Relaxed point defects in MoW2Se6 (P63/mcm)

Each is one defect in a periodic cell, named by the atoms that it adds and removes. Nearby atoms may have rearranged, and its site needn't be the most stable one. Unless it was free, the lattice is the bulk crystal's, which may come from another functional.

One Se vacancy (Mo8Se47W16), relaxed in r2SCAN+rVV10:
71
Lattice="-11.454 0 0 5.727 -9.9195 0 0 0 13.2927" pbc="T T T"
Se -6.611 -8.314 1.621
Se -1.046 -8.312 1.628
Se -3.813 -6.725 1.627
Se 1.903 -6.615 1.589
Se -6.67 -4.978 1.601
Se -0.943 -4.942 1.601
Se -3.824 -3.304 1.589
Se -9.54 -3.194 1.627
Se -6.773 -1.608 1.628
Se -0.884 -1.605 1.621
Se -3.841 0 1.602
W 2.869 -8.273 3.248
W -0.013 -6.62 3.249
Mo -2.866 -4.973 3.248
Mo -8.593 -4.947 3.248
W -5.74 -3.3 3.249
W -2.858 -1.646 3.248
W -2.917 -8.368 3.333
W -5.715 -6.644 3.272
W 0.012 -3.275 3.272
W -8.644 -1.551 3.333
Mo -11.345 0 3.32
Mo -5.763 0 3.279
Se -0.979 -8.254 4.938
Se 4.774 -8.29 4.929
Se -3.803 -6.633 4.934
Se 1.905 -6.614 4.9
Se -6.68 -4.961 4.905
Se -0.953 -4.959 4.905
Se -9.53 -3.287 4.934
Se -3.822 -3.305 4.9
Se -6.706 -1.666 4.938
Se -0.953 -1.629 4.929
Se -3.816 0 4.909
Se -9.552 0 5.064
Se -4.774 -8.262 8.287
Se 0.953 -8.265 8.285
Se -1.909 -6.613 8.285
Se 3.818 -6.616 8.285
Se -4.777 -4.961 8.285
Se 0.95 -4.959 8.285
Se -7.636 -3.306 8.285
Se -1.909 -3.304 8.285
Se -4.774 -1.655 8.285
Se 0.953 -1.657 8.287
Se -7.639 0 8.286
Se -1.915 0 8.285
W -2.866 -8.266 9.944
W 2.861 -8.266 9.946
W -5.728 -6.615 9.948
W -0.001 -6.612 9.945
Mo -2.865 -4.959 9.945
Mo 2.862 -4.961 9.945
W -5.728 -3.307 9.945
W -0.001 -3.305 9.948
W -8.593 -1.653 9.944
W -2.866 -1.653 9.946
Mo -5.731 0 9.948
Mo -0.002 0 9.945
Se -4.771 -8.269 11.609
Se 0.952 -8.264 11.606
Se -1.91 -6.614 11.605
Se 3.818 -6.617 11.606
Se -4.775 -4.961 11.606
Se 0.952 -4.958 11.606
Se -7.637 -3.305 11.605
Se -1.909 -3.303 11.606
Se -10.498 -1.65 11.609
Se -4.775 -1.656 11.606
Se -7.646 0 11.608
Se -1.914 0 11.605
